Relaxed structures from a DFT study of gaseous Ir(acac)2; name: bis(acetylacetonato)iridium

They can include metastable forms and fragments. An ion may have rearranged or come apart. Learned potentials proposed many of the starting structures.

The neutral form of Ir(acac)2 (10 C, 14 H, 1 Ir and 4 O atoms, doublet), relaxed in ωB97X-D3(BJ):
29
pbc="F F F"
Ir 0 0 0
C -1.764 -1.536 3.567
C -0.716 -1.271 2.516
O -1.12 -0.543 1.545
C 0.573 -1.81 2.658
C 1.637 -1.64 1.758
C 2.973 -2.28 2.04
O 1.597 -0.968 0.671
H -1.386 -2.163 4.385
H -2.629 -2.028 3.097
H -2.116 -0.576 3.975
H 0.764 -2.413 3.545
H 3.745 -1.497 2.084
H 2.974 -2.848 2.98
H 3.234 -2.951 1.207
C -2.973 2.28 -2.04
C -1.637 1.64 -1.758
O -1.597 0.968 -0.671
C -0.573 1.809 -2.658
C 0.716 1.271 -2.516
C 1.764 1.536 -3.567
O 1.12 0.543 -1.545
H -2.974 2.847 -2.98
H -3.233 2.951 -1.207
H -3.745 1.497 -2.083
H -0.764 2.413 -3.545
H 2.115 0.576 -3.976
H 2.63 2.027 -3.097
H 1.387 2.164 -4.384

The cation of Ir(acac)2 (10 C, 14 H, 1 Ir and 4 O atoms, charge +1, triplet), relaxed in ωB97X-D3(BJ):
29
pbc="F F F"
Ir -0.001 0.001 -0.001
C -3.022 -2.869 -0.781
C -1.823 -2.015 -1.039
O -1.496 -1.252 -0.039
C -1.145 -2.064 -2.262
C -0.017 -1.308 -2.599
C 0.633 -1.44 -3.937
O 0.56 -0.447 -1.815
H -3.273 -3.504 -1.639
H -3.876 -2.219 -0.536
H -2.829 -3.496 0.103
H -1.528 -2.751 -3.016
H 0.122 -2.167 -4.579
H 0.645 -0.453 -4.426
H 1.683 -1.742 -3.794
C -0.633 1.439 3.937
C 0.016 1.31 2.598
O -0.562 0.45 1.814
C 1.144 2.065 2.261
C 1.823 2.016 1.039
C 3.023 2.868 0.782
O 1.494 1.255 0.038
H -1.685 1.735 3.796
H -0.638 0.453 4.427
H -0.125 2.17 4.578
H 1.528 2.751 3.016
H 3.28 3.495 1.644
H 3.874 2.217 0.527
H 2.828 3.503 -0.096

The anion of Ir(acac)2 (10 C, 14 H, 1 Ir and 4 O atoms, charge -1, singlet), relaxed in ωB97X-D3(BJ):
29
pbc="F F F"
Ir 0 0.001 0
C -1.754 -1.548 3.597
C -0.728 -1.259 2.515
O -1.154 -0.536 1.568
C 0.571 -1.801 2.645
C 1.646 -1.641 1.742
C 2.975 -2.307 2.059
O 1.635 -0.983 0.662
H -1.35 -2.177 4.404
H -2.625 -2.052 3.149
H -2.11 -0.597 4.025
H 0.763 -2.406 3.534
H 3.763 -1.539 2.12
H 2.948 -2.871 3.003
H 3.245 -2.99 1.238
C -2.975 2.306 -2.06
C -1.647 1.641 -1.742
O -1.635 0.984 -0.661
C -0.571 1.801 -2.645
C 0.728 1.26 -2.514
C 1.754 1.549 -3.597
O 1.154 0.538 -1.567
H -2.947 2.874 -3.002
H -3.249 2.985 -1.236
H -3.761 1.537 -2.127
H -0.763 2.405 -3.535
H 2.112 0.597 -4.022
H 2.624 2.056 -3.149
H 1.349 2.175 -4.405
